Relaxed point defects in As2Ga4O9 (Pbam)

Each is one defect in a periodic cell, named by the atoms that it adds and removes. Nearby atoms may have rearranged, and its site needn't be the most stable one. Unless it was free, the lattice is the bulk crystal's, which may come from another functional.

Hf in place of one Ga atom (As8Ga15HfO36, charge +1), loosely relaxed in r2SCAN+rVV10:
60
Lattice="7.8484 0 5.7592 -7.8484 0 5.7592 0 -8.0627 5.7592" pbc="T T T"
O -0.864 -3.071 2.879
Ga 1.19 -1.354 2.879
O 2.98 -0.862 2.88
Ga -0.002 -4.021 4.297
Ga 3.913 -0.058 4.324
O 1.212 -2.436 4.437
O -2.709 -1.571 4.449
O 1.102 -4.793 5.744
O -5.05 -0.754 5.737
As -2.429 -5.555 5.795
O -1.132 -3.294 5.762
As 2.427 -2.526 5.788
As -1.459 -1.505 5.784
O 2.799 -0.754 5.78
O 2.674 -6.521 6.955
O -1.151 -5.678 7.094
O -6.638 -2.434 7.078
O 1.163 -2.416 7.098
O -2.707 -1.591 7.119
O 5.139 -1.571 7.068
Ga -0.002 -4.042 7.215
Ga -3.935 -0.058 7.195
O 0.116 -7.995 8.634
O -2.97 -7.21 8.639
O 4.705 -7.026 8.638
Ga -1.19 -6.795 8.639
Hf 2.909 -5.463 8.639
Ga -5.137 -5.314 8.639
O -6.933 -4.913 8.638
O 1.042 -4.841 8.638
O -3.928 -4.022 8.644
O 4.031 -3.918 8.633
O -0.947 -3.216 8.638
Ga -2.718 -2.728 8.639
Ga 5.225 -2.585 8.638
Ga 1.158 -1.292 8.638
O 2.958 -0.868 8.638
O -0.139 -0.053 8.637
Ga -3.933 -8.058 10.048
O -5.132 -6.462 10.139
Ga -0.001 -4.042 10.061
O -1.149 -5.681 10.184
O 6.614 -5.612 10.169
O 1.167 -2.419 10.176
O -2.705 -1.588 10.158
O 2.677 -6.518 10.322
As -6.428 -6.582 11.401
O -2.806 -7.33 11.526
O 5.042 -7.33 11.511
As -2.428 -5.555 11.481
O 1.101 -4.792 11.534
O -1.131 -3.293 11.513
As 2.428 -2.526 11.49
As -1.458 -1.503 11.494
As 1.422 -6.58 11.635
O 2.716 -6.463 12.898
O -1.236 -5.609 12.869
Ga 3.916 -8.058 12.988
Ga -0.003 -4.02 12.98
Ga -1.263 -6.731 14.398

Hf in place of one Ga atom (As8Ga15HfO36, charge -1), loosely relaxed in r2SCAN+rVV10:
60
Lattice="7.8484 0 5.7592 -7.8484 0 5.7592 0 -8.0627 5.7592" pbc="T T T"
O -0.183 -0.3 2.454
Ga 1.165 -1.403 2.8
O -0.846 -3.089 2.861
O 2.937 -0.886 2.903
Ga -0.011 -4.024 4.282
Ga 3.881 -0.03 4.323
O 1.188 -2.404 4.426
O -2.588 -1.41 4.459
O 1.094 -4.781 5.709
O -5.055 -0.802 5.686
As -2.412 -5.551 5.824
O -1.116 -3.246 5.767
As 2.391 -2.472 5.789
O 2.798 -0.731 5.774
As -1.443 -1.453 5.871
O -6.582 -2.519 7.05
O 2.374 -6.695 7.056
O -1.078 -5.705 7.056
O 1.105 -2.285 7.063
O -2.729 -1.609 7.149
O 5.095 -1.589 7.071
Ga 0.041 -4.033 7.2
Ga -4.04 -0.094 7.197
Hf 3.121 -5.348 8.47
O 1.309 -4.578 8.49
O -4.105 -3.898 8.47
O -2.922 -7.137 8.641
Ga -1.08 -6.855 8.618
Ga -5.148 -5.342 8.575
O -1.002 -3.355 8.637
O 4.689 -7.057 8.653
Ga -2.743 -2.781 8.672
Ga 5.277 -2.502 8.693
Ga 1.187 -1.245 8.667
O 2.978 -0.786 8.674
O -0.19 -0.079 8.684
O 4.097 -3.802 9.035
O -0.394 -5.972 10.025
Ga 0.057 -4.14 10.002
Ga -3.875 -7.946 10.088
O 2.659 -6.483 10.156
O -5.091 -6.378 10.175
O 6.581 -5.592 10.163
O 1.133 -2.404 10.159
O -2.742 -1.61 10.159
As -6.48 -6.597 11.358
As 1.346 -6.534 11.431
As 2.444 -2.58 11.427
O 5.044 -7.322 11.502
O 1.169 -4.746 11.542
O -1.098 -3.283 11.486
As -1.461 -1.52 11.499
O -2.969 -7.25 11.662
As -2.894 -5.384 11.888
O 2.727 -6.457 12.84
O -1.278 -5.581 12.892
Ga -0.023 -4.065 12.944
Ga 3.911 -7.988 12.996
Ga -1.27 -6.708 14.377
O 0.884 -4.964 14.394

Hf in place of one Ga atom (As8Ga15HfO36, atomic moments summing to 0.6 μB), loosely relaxed in r2SCAN+rVV10:
60
Lattice="7.8484 0 5.7592 -7.8484 0 5.7592 0 -8.0627 5.7592" pbc="T T T"
O -0.086 -0.139 2.562
Ga 1.172 -1.368 2.823
O -0.852 -3.082 2.86
O 2.952 -0.855 2.89
Ga -0.003 -4.015 4.286
Ga 3.911 -0.043 4.317
O 1.194 -2.401 4.425
O -2.635 -1.47 4.44
O 1.103 -4.782 5.721
O -5.061 -0.781 5.693
As -2.419 -5.544 5.803
O -1.122 -3.258 5.755
As 2.413 -2.491 5.771
As -1.448 -1.467 5.821
O 2.799 -0.731 5.771
O 2.513 -6.622 6.999
O -1.122 -5.674 7.064
O -6.599 -2.482 7.056
O 1.15 -2.363 7.077
O -2.727 -1.596 7.121
O 5.117 -1.583 7.062
Ga 0.023 -4.037 7.204
Ga -3.999 -0.086 7.179
Hf 3.022 -5.404 8.547
O -2.969 -7.158 8.625
O 4.695 -7.029 8.629
Ga -1.147 -6.789 8.647
Ga -5.129 -5.322 8.614
O -6.94 -4.939 8.638
O 1.17 -4.748 8.566
O -4.056 -3.91 8.564
O -0.963 -3.258 8.624
Ga -2.72 -2.75 8.642
O 2.958 -0.82 8.646
Ga 5.258 -2.537 8.663
Ga 1.168 -1.282 8.652
O -0.171 -0.079 8.661
O 4.043 -3.833 8.868
Ga -0.004 -4.128 10.026
Ga -3.909 -8 10.057
O -0.881 -5.792 10.135
O 2.686 -6.48 10.23
O -5.1 -6.41 10.158
O 6.599 -5.595 10.158
O 1.14 -2.431 10.161
O -2.722 -1.597 10.151
As -6.459 -6.588 11.367
As 2.437 -2.564 11.439
O 5.05 -7.322 11.498
O 1.158 -4.762 11.533
O -1.13 -3.3 11.504
As -1.456 -1.519 11.492
O -2.888 -7.29 11.594
As 1.435 -6.543 11.563
As -2.656 -5.478 11.73
O 2.73 -6.449 12.861
O -1.213 -5.613 12.878
Ga 3.926 -8.034 12.986
Ga 0.006 -4.039 12.956
Ga -1.258 -6.721 14.393

Hf in place of one Ga atom (As8Ga15HfO36, charge +1), loosely relaxed in HSE06:
60
Lattice="7.8484 0 5.7592 -7.8484 0 5.7592 0 -8.0627 5.7592" pbc="T T T"
O -0.886 -3.109 2.879
Ga 1.192 -1.335 2.879
O 2.971 -0.834 2.879
Ga 0 -4.021 4.296
Ga 3.91 -0.06 4.328
O 1.197 -2.414 4.435
O -2.722 -1.592 4.445
O 1.109 -4.778 5.745
O -5.056 -0.743 5.735
As -2.4 -5.578 5.793
O -1.134 -3.305 5.764
As 2.4 -2.505 5.788
As -1.485 -1.527 5.78
O 2.792 -0.743 5.781
O 2.691 -6.496 6.963
O -1.141 -5.691 7.095
O -6.652 -2.413 7.082
O 1.151 -2.4 7.101
O -2.723 -1.606 7.121
O 5.125 -1.593 7.072
Ga -0.001 -4.042 7.218
Ga -3.938 -0.061 7.19
O 0.102 -8.005 8.636
O -2.953 -7.243 8.639
O 4.705 -7.032 8.638
Ga -1.186 -6.802 8.639
Hf 2.91 -5.455 8.638
Ga -5.132 -5.3 8.639
O -6.918 -4.888 8.638
O 1.058 -4.828 8.638
O -3.931 -4.017 8.642
O 4.023 -3.936 8.635
O -0.959 -3.243 8.639
Ga -2.717 -2.745 8.639
Ga 5.216 -2.607 8.638
Ga 1.152 -1.274 8.638
O 2.94 -0.837 8.638
O -0.142 -0.048 8.637
Ga -3.933 -8.058 10.045
O -5.114 -6.44 10.139
Ga 0 -4.041 10.059
O -1.14 -5.692 10.183
O 6.633 -5.636 10.171
O 1.153 -2.4 10.174
O -2.721 -1.603 10.156
O 2.694 -6.492 10.314
As -6.394 -6.557 11.402
O -2.8 -7.344 11.527
O 5.048 -7.344 11.51
As -2.4 -5.579 11.484
O 1.109 -4.778 11.533
O -1.134 -3.304 11.512
As 2.4 -2.505 11.489
As -1.485 -1.526 11.498
As 1.455 -6.556 11.633
O 2.734 -6.442 12.899
O -1.217 -5.634 12.866
Ga 3.915 -8.058 12.991
Ga -0.001 -4.021 12.981
Ga -1.262 -6.737 14.398

Hf in place of one Ga atom (As8Ga15HfO36, atomic moments summing to 0.6 μB), loosely relaxed in HSE06:
60
Lattice="7.8484 0 5.7592 -7.8484 0 5.7592 0 -8.0627 5.7592" pbc="T T T"
O -0.087 -0.14 2.61
Ga 1.173 -1.353 2.826
O 2.941 -0.83 2.888
Ga 0 -4.015 4.28
Ga 3.907 -0.043 4.316
O 1.185 -2.387 4.421
O -2.654 -1.499 4.445
O 1.105 -4.772 5.717
O -5.065 -0.771 5.692
As -2.393 -5.566 5.799
O -1.12 -3.271 5.752
As 2.39 -2.474 5.768
As -1.469 -1.493 5.819
O 2.796 -0.72 5.767
O 2.526 -6.599 6.994
O -1.11 -5.69 7.062
O -6.615 -2.46 7.057
O 1.142 -2.348 7.073
O -2.733 -1.611 7.126
O 5.104 -1.597 7.063
Ga 0.025 -4.038 7.204
Ga -4.001 -0.092 7.179
O -2.952 -7.195 8.623
O 4.7 -7.042 8.632
Hf 3.023 -5.41 8.551
Ga -5.127 -5.305 8.613
O -6.922 -4.906 8.633
O 1.19 -4.725 8.56
O -4.021 -3.933 8.584
O -0.962 -3.268 8.617
O 6.975 -3.119 8.62
Ga -2.71 -2.761 8.645
Ga 1.164 -1.275 8.65
O 2.94 -0.791 8.645
Ga -1.145 -6.796 8.654
Ga 5.255 -2.549 8.66
O -0.155 -0.063 8.653
O 4.038 -3.842 8.834
Ga -3.907 -8 10.05
Ga -0.012 -4.136 10.021
O -0.868 -5.787 10.119
O 2.691 -6.458 10.236
O -5.086 -6.393 10.155
O 6.617 -5.62 10.159
O 1.126 -2.416 10.157
O -2.725 -1.604 10.151
As -6.437 -6.565 11.359
As 2.405 -2.543 11.435
O 5.045 -7.33 11.496
O 1.156 -4.75 11.535
O -1.135 -3.303 11.507
As -1.478 -1.536 11.499
O -2.892 -7.303 11.599
As 1.451 -6.521 11.568
As -2.645 -5.503 11.748
O 2.738 -6.43 12.862
O -1.212 -5.63 12.886
Ga 3.922 -8.032 12.988
Ga 0.002 -4.037 12.955
Ga -1.259 -6.735 14.396

Hf in place of one Ga atom (As8Ga15HfO36, charge -1), loosely relaxed in HSE06:
60
Lattice="7.8484 0 5.7592 -7.8484 0 5.7592 0 -8.0627 5.7592" pbc="T T T"
O -0.179 -0.294 2.507
Ga 1.169 -1.397 2.8
O -0.865 -3.114 2.863
O 2.928 -0.863 2.9
Ga -0.009 -4.023 4.275
Ga 3.885 -0.032 4.322
O 1.186 -2.393 4.423
O -2.612 -1.439 4.467
O 1.09 -4.777 5.701
O -5.067 -0.796 5.685
As -2.388 -5.566 5.821
O -1.113 -3.257 5.765
As 2.373 -2.459 5.787
O 2.805 -0.725 5.768
As -1.464 -1.478 5.866
O 2.378 -6.682 7.041
O -6.595 -2.503 7.047
O -1.074 -5.716 7.058
O 1.103 -2.273 7.06
O 5.093 -1.598 7.073
Ga 0.045 -4.036 7.201
O -2.735 -1.628 7.152
Ga -4.043 -0.105 7.193
Hf 3.125 -5.361 8.46
O 1.317 -4.574 8.481
O -4.077 -3.918 8.523
O -2.908 -7.164 8.646
Ga -1.078 -6.855 8.631
Ga -5.148 -5.327 8.573
O -6.947 -4.928 8.628
O -0.999 -3.365 8.632
O 4.694 -7.068 8.656
Ga -2.732 -2.793 8.675
Ga 5.274 -2.509 8.69
Ga 1.184 -1.232 8.658
O 2.962 -0.756 8.67
O -0.171 -0.056 8.673
O 4.087 -3.803 8.992
O -0.393 -5.957 10.021
Ga 0.054 -4.148 9.996
Ga -3.876 -7.945 10.085
O 1.123 -2.394 10.147
O 2.671 -6.463 10.161
O -5.091 -6.37 10.167
O 6.595 -5.611 10.165
O -2.736 -1.617 10.158
As -6.47 -6.581 11.345
As 1.378 -6.515 11.44
As 2.414 -2.562 11.418
O 5.043 -7.325 11.505
O 1.169 -4.737 11.542
O -1.101 -3.283 11.488
As -1.48 -1.534 11.505
O -2.979 -7.266 11.667
As -2.885 -5.411 11.912
O 2.736 -6.44 12.839
O -1.282 -5.591 12.908
Ga -0.034 -4.067 12.941
Ga 3.911 -7.982 13.002
Ga -1.273 -6.718 14.38
